Relaxed point defects in Cu3Hg2I7 (C2221)

Each is one defect in a periodic cell, named by the atoms that it adds and removes. Nearby atoms may have rearranged, and its site needn't be the most stable one. Unless it was free, the lattice is the bulk crystal's, which may come from another functional.

One interstitial H atom (Cu24HHg16I56, charge +1), relaxed in HSE06:
97
Lattice="0 0 12.1648 0 -12.1155 6.0824 21.582 3.0289 6.0824" pbc="T T T"
Hg 1.613 -2.965 2.989
Hg 4.846 -0.05 3.035
I 0.068 -4.745 4.515
I 9.309 -1.495 4.556
I 12.292 1.536 4.566
I 6.337 -4.398 4.69
I 3.137 -1.439 4.775
Cu 7.804 -6.056 6.077
Cu 10.782 -3.032 6.082
Cu 7.799 0.001 6.081
Cu 13.783 -0.008 6.072
I 3.139 -4.526 7.351
I 3.141 -10.538 7.475
I 6.336 -7.707 7.472
I 6.325 -1.641 7.469
I 9.301 -4.551 7.612
I 12.285 -1.521 7.593
I 0.016 -1.264 7.645
I 21.571 1.776 7.57
I 15.259 -4.662 7.724
I 15.25 1.369 7.738
I 18.441 -1.492 7.818
Hg 4.821 -5.988 9.028
Cu 7.826 -9.076 9.127
Cu 10.815 -6.046 9.126
Cu 7.816 -3.01 9.118
Cu 13.801 -3.014 9.122
Hg 4.782 0.016 9.096
Cu 10.815 0.013 9.119
Hg 1.632 -3.006 9.153
Hg 1.96 -9.447 9.715
I 18.478 -4.437 10.337
I 18.406 1.509 10.432
I 15.268 -7.431 10.518
I 15.274 -1.373 10.527
I 9.306 -7.552 10.638
I 0.025 -4.768 10.626
I 9.314 -1.5 10.633
I 12.297 -4.526 10.653
I 12.294 1.529 10.65
I 6.334 -10.457 10.76
I 6.337 -4.407 10.753
I 3.15 -7.359 10.93
I 3.17 -1.442 10.88
Hg 19.794 -6.229 11.95
Hg 16.779 -9.17 12.11
Hg 16.784 -3.066 12.132
Cu 7.81 0.006 12.147
Hg 20.122 0.078 12.09
Cu 10.779 -9.091 12.167
Cu 7.794 -6.06 12.167
Cu 13.782 -6.067 12.165
Cu 10.784 -3.032 12.165
Cu 13.784 0.007 12.171
I 3.167 -10.573 13.439
I 3.219 -4.489 13.449
I 6.35 -1.657 13.531
I 6.33 -7.689 13.575
I 21.51 -4.397 13.614
I 9.296 -10.608 13.699
I 12.283 -7.579 13.679
I 0.054 -7.303 13.655
I 9.301 -4.55 13.691
I 12.285 -1.517 13.677
I 15.265 -4.67 13.81
H 20.28 -3.258 13.79
I 15.273 1.385 13.814
I 18.368 -7.591 13.865
I 18.599 -1.632 13.858
Cu 7.806 -9.076 15.214
Cu 13.798 -9.073 15.205
Hg 1.618 -9.037 15.189
Hg 4.777 -6.03 15.206
Cu 10.811 -6.045 15.208
Cu 7.82 -3.022 15.211
Cu 13.796 -3.012 15.205
Cu 10.815 0.013 15.209
I 18.392 -4.552 16.519
I 18.438 1.498 16.459
I 15.269 -7.439 16.61
I 15.272 -1.37 16.582
I 0.095 -10.822 16.741
I 21.396 -7.821 16.684
I 9.307 -7.555 16.719
I 12.294 -4.526 16.73
I 6.321 -10.467 16.851
I 3.184 -7.555 16.963
Cu 10.782 -9.088 18.244
Hg 20.012 0.005 18.22
Hg 16.822 -9.061 18.271
Cu 13.784 -6.055 18.25
Hg 19.949 -5.983 18.337
Hg 16.808 -2.99 18.262
I 9.304 -10.611 19.774
I 12.282 -7.58 19.757
I 18.451 -7.595 20.032
Cu 13.802 -9.073 21.281

One interstitial H atom (Cu24HHg16I56, atomic moments summing to 0.7 μB), loosely relaxed in HSE06:
97
Lattice="0 0 12.1648 0 -12.1155 6.0824 21.582 3.0289 6.0824" pbc="T T T"
Hg 4.761 0.101 2.832
Hg 1.616 -2.914 3.077
I 0.026 -4.713 4.541
I 9.314 -1.477 4.551
I 12.295 1.539 4.559
I 6.347 -4.391 4.667
I 3.295 -1.476 4.75
Cu 7.799 -6.036 6.072
Cu 10.784 -3.023 6.059
Cu 7.778 0.034 6.051
Cu 13.78 -0.012 6.055
I 3.106 -10.492 7.316
I 3.215 -4.487 7.315
I 6.325 -7.66 7.47
I 6.343 -1.605 7.482
I 0.002 -7.587 7.645
I 9.315 -4.535 7.594
I 12.284 -1.515 7.584
I -0.002 -1.264 7.632
I 21.56 1.779 7.592
I 15.257 -4.651 7.724
I 15.237 1.375 7.726
I 18.419 -1.469 7.802
Cu 7.8 -9.04 9.11
Hg 4.753 -6.049 9.131
Cu 10.81 -6.042 9.108
Hg 1.627 -3.058 9.078
Cu 7.847 -2.978 9.1
Cu 13.776 -3.024 9.114
Cu 10.814 0.038 9.094
Hg 4.772 -0.001 9.175
Hg 2.372 -10.06 10.265
I 18.474 -4.4 10.388
I 15.255 -7.429 10.518
I 15.241 -1.398 10.531
I 18.249 1.391 10.456
I 9.308 -7.538 10.629
I 0.003 -4.774 10.609
I 9.342 -1.475 10.626
I 12.296 1.539 10.644
I 6.323 -10.466 10.713
I 12.288 -4.531 10.651
I 6.365 -4.366 10.733
I 3.054 -7.265 10.909
I 3.118 -1.499 10.869
Hg 19.804 -6.246 11.938
Hg 16.779 -9.163 12.108
Cu 10.784 -9.073 12.147
Cu 7.789 -6.019 12.14
Cu 7.82 0.026 12.14
Hg 20.056 0.095 12.122
Cu 13.782 -6.06 12.168
Cu 10.784 -3.023 12.162
Hg 16.794 -2.997 12.2
Cu 13.786 0.019 12.168
I 3.182 -10.585 13.478
I 6.33 -7.664 13.545
I 3.156 -4.439 13.466
I 6.372 -1.635 13.526
I 9.301 -10.585 13.669
I 12.287 -7.577 13.68
I 9.311 -4.54 13.69
I 12.288 -1.512 13.679
I 15.262 -4.67 13.814
H 20.374 -3.427 13.831
I 15.264 1.392 13.813
I 18.327 -7.565 13.859
I 18.582 -1.617 13.897
Hg 4.769 -5.981 15.143
Cu 13.808 -9.066 15.21
Hg 1.627 -9.002 15.181
Cu 7.812 -9.043 15.178
Cu 10.813 -6.04 15.203
Cu 7.822 -2.998 15.202
Cu 13.806 -3.008 15.202
Cu 10.808 0.025 15.192
I 18.4 -4.577 16.539
I 18.436 1.51 16.47
I 21.157 -7.955 16.607
I 15.282 -7.444 16.611
I 15.281 -1.374 16.589
I 0.084 -10.824 16.703
I 9.31 -7.543 16.714
I 12.303 -4.523 16.726
I 6.36 -10.437 16.839
I 3.2 -7.521 16.925
Cu 10.783 -9.077 18.237
Cu 13.804 -6.052 18.239
Hg 16.839 -3.018 18.243
Hg 20.042 0.009 18.219
Hg 16.869 -9.035 18.308
Hg 20.059 -6.102 18.285
I 12.291 -7.568 19.748
I 9.307 -10.581 19.771
I 21.554 -4.292 19.775
I 18.365 -7.503 20.072
Cu 13.796 -9.069 21.273

One interstitial H atom (Cu24HHg16I56, charge -1), loosely relaxed in HSE06:
97
Lattice="0 0 12.1648 0 -12.1155 6.0824 21.582 3.0289 6.0824" pbc="T T T"
I 0.113 -1.249 1.525
Hg 1.589 -3.07 3.019
Hg 4.707 0.004 3.002
I 9.285 -1.518 4.511
I 12.284 1.515 4.514
I 0 -4.749 4.573
I 6.316 -4.429 4.631
I 3.174 -1.538 4.77
Cu 7.784 -6.083 6.014
Cu 10.752 -3.074 6.033
Cu 7.782 -0.016 6.039
Cu 13.757 -0.013 6.053
I 3.162 -10.545 7.363
I 6.313 -7.694 7.447
I 3.168 -4.454 7.397
I 6.31 -1.636 7.451
I 12.22 -1.561 7.541
I 0.123 -7.202 7.6
I 9.258 -4.57 7.558
I 18.472 -1.512 7.811
I 15.187 1.116 7.86
Hg 1.52 -9.053 9.108
Cu 7.778 -9.072 9.109
Hg 4.733 -6.058 9.088
Cu 10.821 -6.004 9.1
Cu 7.784 -3.036 9.079
Cu 13.709 -3.049 9.11
Hg 4.742 -0.004 9.112
Cu 10.784 -0.027 9.071
Hg 1.543 -3.024 9.177
I 15.202 -7.284 10.1
I 18.422 1.524 10.426
I 18.452 -4.485 10.474
I 15.244 -1.439 10.514
I 9.304 -7.565 10.596
I 12.301 -4.577 10.638
I 9.266 -1.517 10.599
I 6.309 -10.487 10.731
I 6.329 -4.427 10.73
I 12.201 1.459 10.667
I 0.23 -10.796 10.853
I 3.175 -7.545 10.855
I 3.182 -1.503 10.88
Cu 10.796 -9.093 12.109
Cu 7.805 -6.069 12.126
Cu 10.789 -3.073 12.054
Cu 7.78 -0.017 12.138
Cu 13.767 -0.047 12.129
Hg 19.981 -5.948 12.245
Hg 16.815 -2.96 12.219
Hg 20.028 0.057 12.173
Hg 16.678 -8.745 12.634
Cu 14.69 -6.932 12.575
I 3.176 -4.537 13.419
I 3.221 -10.546 13.462
I 6.326 -7.708 13.51
I 6.303 -1.642 13.54
I 9.298 -10.617 13.631
I 12.348 -7.648 13.637
I 0.027 -7.282 13.638
I 9.303 -4.559 13.645
I 12.239 -1.547 13.638
H 15.705 -7.662 13.657
I 15.22 1.376 13.75
I 15.281 -4.648 13.811
I 21.552 1.793 13.754
I 18.432 -1.426 13.938
I 19.033 -7.586 14.19
Cu 7.791 -9.104 15.143
Cu 10.849 -6.08 15.111
Cu 13.764 -9.24 15.203
Hg 1.545 -9.057 15.162
Hg 4.745 -6.084 15.157
Cu 7.797 -3.041 15.154
Cu 13.767 -3.018 15.176
Cu 10.8 -0.001 15.168
I 18.436 -4.5 16.463
I 15.237 -1.337 16.519
I 9.291 -7.564 16.631
I 15.207 -7.518 16.602
I 0.006 -10.743 16.734
I 12.269 -4.551 16.68
I 6.335 -10.472 16.816
I 21.4 -1.561 16.78
I 18.118 1.909 16.844
I 3.165 -7.551 16.926
Cu 10.718 -9.098 18.197
Cu 13.778 -6.066 18.226
Hg 20.006 -6.007 18.183
Hg 16.838 -2.931 18.173
Hg 16.833 -9.062 18.277
Hg 19.839 0.274 18.301
I 12.196 -7.568 19.671
I 9.26 -10.614 19.757
I 15.243 -4.569 19.772
I 18.461 -7.525 19.957
Cu 13.731 -9.079 21.204
